Relaxed surfaces of MgB2 (P6/mmm)

Miller indices refer to the conventional cell with roughly a = 3.1 Å, c = 3.5 Å. A slab's termination, or an adsorbate's site, needn't be the most stable one. Unless it was free, the lattice is the bulk crystal's, which may come from another functional.

A (0001) slab (12 B and 6 Mg atoms), relaxed in RPBE:
18
Lattice="3.0962 0 0 0 5.3627 0 0 0 24.9924" pbc="T T F"
Mg 0 0 7.357
B 1.548 0.954 8.924
B 0 1.794 8.937
B 0 3.568 8.937
B 1.548 4.409 8.924
Mg 0 0 10.71
Mg 1.548 2.681 10.701
B 1.548 0.885 12.495
B 0 1.797 12.497
B 0 3.566 12.497
B 1.548 4.478 12.495
Mg 0 0 14.291
Mg 1.548 2.681 14.283
B 1.548 0.887 16.055
B 0 1.727 16.068
B 0 3.635 16.068
B 1.548 4.476 16.055
Mg 1.548 2.681 17.635

A (0001) slab with H added as an adsorbate (24 B, 1 H and 12 Mg atoms), relaxed in RPBE with the first 26 atoms held:
37
Lattice="3.0962 5.3627 0 -3.0962 5.3627 0 0 0 24.9924" pbc="T T F"
Mg 0 0 6.107
Mg 0 5.363 6.107
B 0 1.794 7.687
B 0 3.568 7.687
B -1.548 4.409 7.674
B 1.548 4.409 7.674
B -1.548 6.317 7.674
B 1.548 6.317 7.674
B 0 7.157 7.687
B 0 8.931 7.687
Mg 0 0 9.46
Mg -1.548 2.681 9.451
Mg 1.548 2.681 9.451
Mg 0 5.363 9.46
B 0 1.797 11.247
B 0 3.566 11.247
B -1.548 4.478 11.245
B 1.548 4.478 11.245
B -1.548 6.247 11.245
B 1.548 6.247 11.245
B 0 7.16 11.247
B 0 8.929 11.247
Mg 0 0 13.041
Mg -1.548 2.681 13.033
Mg 1.548 2.681 13.033
Mg 0 5.363 13.041
B 0 1.758 14.724
B 0 3.604 14.724
B -1.535 4.48 14.821
B 1.535 4.48 14.82
B -1.561 6.245 14.821
B 1.561 6.245 14.82
B 0 7.107 14.912
B 0 8.981 14.912
Mg -1.421 2.681 16.41
Mg 1.421 2.681 16.41
H 0 2.681 17.72

A (0001) slab with H added as an adsorbate (24 B, 1 H and 12 Mg atoms), relaxed in RPBE with the first 26 atoms held:
37
Lattice="3.0962 5.3627 0 -3.0962 5.3627 0 0 0 24.9924" pbc="T T F"
Mg 0 0 6.107
Mg 0 5.363 6.107
B 0 1.794 7.687
B 0 3.568 7.687
B -1.548 4.409 7.674
B 1.548 4.409 7.674
B -1.548 6.317 7.674
B 1.548 6.317 7.674
B 0 7.157 7.687
B 0 8.931 7.687
Mg 0 0 9.46
Mg -1.548 2.681 9.451
Mg 1.548 2.681 9.451
Mg 0 5.363 9.46
B 0 1.797 11.247
B 0 3.566 11.247
B -1.548 4.478 11.245
B 1.548 4.478 11.245
B -1.548 6.247 11.245
B 1.548 6.247 11.245
B 0 7.16 11.247
B 0 8.929 11.247
Mg 0 0 13.041
Mg -1.548 2.681 13.033
Mg 1.548 2.681 13.033
Mg 0 5.363 13.041
B -0.008 1.773 14.812
B 0.008 3.59 14.812
B -1.548 4.443 14.824
B 1.548 4.489 14.803
B 1.548 6.237 14.803
B -1.548 6.283 14.824
B 0.008 7.136 14.812
B -0.008 8.952 14.812
H -1.549 5.363 15.789
Mg 1.548 2.731 16.444
Mg 1.548 7.994 16.444

A (0001) slab with H added as an adsorbate (24 B, 1 H and 12 Mg atoms), relaxed in RPBE with the first 26 atoms held:
37
Lattice="3.0962 5.3627 0 -3.0962 5.3627 0 0 0 24.9924" pbc="T T F"
Mg 0 0 6.107
Mg 0 5.363 6.107
B 0 1.794 7.687
B 0 3.568 7.687
B -1.548 4.409 7.674
B 1.548 4.409 7.674
B -1.548 6.317 7.674
B 1.548 6.317 7.674
B 0 7.157 7.687
B 0 8.931 7.687
Mg 0 0 9.46
Mg -1.548 2.681 9.451
Mg 1.548 2.681 9.451
Mg 0 5.363 9.46
B 0 1.797 11.247
B 0 3.566 11.247
B -1.548 4.478 11.245
B 1.548 4.478 11.245
B -1.548 6.247 11.245
B 1.548 6.247 11.245
B 0 7.16 11.247
B 0 8.929 11.247
Mg 0 0 13.041
Mg -1.548 2.681 13.033
Mg 1.548 2.681 13.033
Mg 0 5.363 13.041
B 0.007 1.752 14.809
B 0.007 3.611 14.809
B -1.548 4.489 14.815
B 1.548 4.477 14.8
B -1.548 6.249 14.8
B 1.548 6.237 14.815
B -0.007 7.114 14.809
B -0.007 8.974 14.809
Mg -1.548 2.682 16.333
Mg 1.548 2.681 16.448
H -1.548 8.037 18.205

A (10-11) slab (8 B and 4 Mg atoms), relaxed in RPBE:
12
Lattice="3.0962 0 0 1.5481 4.4548 0 0 0 21.4575" pbc="T T F"
B 1.548 0.652 7.322
Mg 3.096 2.678 7.473
B 3.096 0.208 7.666
B 1.548 3.631 9.292
Mg 1.548 1.21 9.711
B 3.096 3.18 9.968
B 3.096 2.115 11.49
Mg 1.548 4.085 11.747
B 1.548 1.664 12.165
B 1.548 0.632 13.791
Mg 3.096 2.617 13.984
B 3.096 0.188 14.136

A (10-11) slab with H added as an adsorbate (24 B, 1 H and 12 Mg atoms), relaxed in RPBE with the first 18 atoms held:
37
Lattice="4.6443 4.4548 0 -4.6443 4.4548 0 0 0 21.4575" pbc="T T F"
B -3.096 5.107 6.072
B 0 5.107 6.072
B 3.096 5.107 6.072
Mg 0 2.678 6.223
Mg -1.548 7.133 6.223
Mg 1.548 7.133 6.223
B 0 0.208 6.416
B -1.548 4.662 6.416
B 1.548 4.662 6.416
B -1.548 3.631 8.042
B 1.548 3.631 8.042
B 0 8.085 8.042
Mg -3.096 5.665 8.461
Mg 0 5.665 8.461
Mg 3.096 5.665 8.461
B -3.096 3.18 8.718
B 0 3.18 8.718
B 3.096 3.18 8.718
B 0 2.084 10.228
B -1.55 6.561 10.221
B 1.55 6.561 10.221
Mg -1.547 4.059 10.475
Mg 1.547 4.059 10.475
Mg 0 8.544 10.556
B -1.566 1.619 10.908
B 1.566 1.619 10.908
B 0 6.106 10.892
B -3.108 5.032 12.471
B 0 5.014 12.513
B 3.108 5.032 12.471
Mg 0 2.521 12.677
Mg -1.565 7.022 12.693
Mg 1.565 7.022 12.693
B -1.557 4.633 12.834
B 1.557 4.633 12.834
B 0 0.083 13.061
H 0 8.253 14.07

A (10-13) slab (14 B and 7 Mg atoms), relaxed in RPBE:
21
Lattice="3.0962 0 0 1.5481 8.7956 0 0 0 21.1885" pbc="T T F"
Mg 1.547 4.099 7.301
B 2.3 7.887 7.464
B 3.89 7.888 7.465
B 1.547 6.358 8.227
Mg 3.096 1.371 8.404
B 3.095 5.536 8.56
B 3.096 3.814 9.183
B 1.548 2.97 9.506
Mg 3.095 7.774 9.78
B 1.548 1.311 10.356
Mg 1.548 5.33 10.594
B 3.096 0.554 10.832
Mg 3.097 2.886 11.409
B 1.548 7.69 11.683
B 3.096 6.846 12.005
B 3.097 5.124 12.628
Mg 1.548 0.493 12.784
B 1.549 4.301 12.961
B 0.796 2.773 13.724
B 2.303 2.772 13.723
Mg 1.549 6.561 13.888

A (10-13) slab with H added as an adsorbate (28 B, 1 H and 14 Mg atoms), relaxed in RPBE with the first 22 atoms held:
43
Lattice="6.1924 0 0 1.5481 8.7956 0 0 0 21.1885" pbc="T T F"
Mg 1.547 4.099 6.051
Mg 4.643 4.099 6.051
B 2.3 7.887 6.214
B 3.89 7.888 6.215
B 5.396 7.887 6.214
B 6.986 7.888 6.215
B 1.547 6.358 6.977
B 4.643 6.358 6.977
Mg 3.096 1.371 7.154
Mg 6.192 1.371 7.154
B 3.095 5.536 7.31
B 6.191 5.536 7.31
B 3.096 3.814 7.933
B 6.193 3.814 7.933
B 1.548 2.97 8.256
B 4.644 2.97 8.256
Mg 3.095 7.774 8.53
Mg 6.192 7.774 8.53
B 1.548 1.311 9.106
B 4.645 1.311 9.106
Mg 1.548 5.33 9.344
Mg 4.644 5.33 9.344
B 3.094 0.562 9.581
B 6.195 0.562 9.583
Mg 3.096 2.896 10.156
Mg 6.193 2.894 10.162
B 1.557 7.694 10.477
B 4.636 7.694 10.476
B 3.095 6.827 10.725
B 6.191 6.869 10.839
B 3.096 5.093 11.331
B 6.192 5.122 11.429
Mg 1.547 0.521 11.485
Mg 4.644 0.527 11.471
B 1.554 4.285 11.715
B 4.639 4.286 11.712
B 2.303 2.741 12.488
B 3.891 2.743 12.488
B 0.796 2.754 12.491
B 5.399 2.753 12.492
Mg 1.641 6.51 12.624
Mg 4.551 6.509 12.624
H 3.097 7.155 13.733

A (10-13) slab with H added as an adsorbate (28 B, 1 H and 14 Mg atoms), relaxed in RPBE with the first 22 atoms held:
43
Lattice="6.1924 0 0 1.5481 8.7956 0 0 0 21.1885" pbc="T T F"
Mg 1.547 4.099 6.051
Mg 4.643 4.099 6.051
B 2.3 7.887 6.214
B 3.89 7.888 6.215
B 5.396 7.887 6.214
B 6.986 7.888 6.215
B 1.547 6.358 6.977
B 4.643 6.358 6.977
Mg 3.096 1.371 7.154
Mg 6.192 1.371 7.154
B 3.095 5.536 7.31
B 6.191 5.536 7.31
B 3.096 3.814 7.933
B 6.193 3.814 7.933
B 1.548 2.97 8.256
B 4.644 2.97 8.256
Mg 3.095 7.774 8.53
Mg 6.192 7.774 8.53
B 1.548 1.311 9.106
B 4.645 1.311 9.106
Mg 1.548 5.33 9.344
Mg 4.644 5.33 9.344
B 6.194 0.549 9.576
B 3.094 0.552 9.584
Mg 6.193 2.892 10.242
Mg 3.096 2.876 10.35
B 1.549 7.723 10.413
B 4.643 7.714 10.409
B 6.188 6.872 10.747
B 3.1 6.866 10.764
B 6.193 5.181 11.317
B 3.095 5.152 11.353
Mg 1.538 0.462 11.554
Mg 4.654 0.462 11.554
B 1.522 4.344 11.64
B 4.67 4.338 11.638
B 1.577 2.731 12.387
B 4.614 2.729 12.388
B 6.192 2.414 12.608
Mg 1.543 6.528 12.63
Mg 4.65 6.506 12.62
B 3.095 2.033 12.698
H 3.094 0.868 13.196
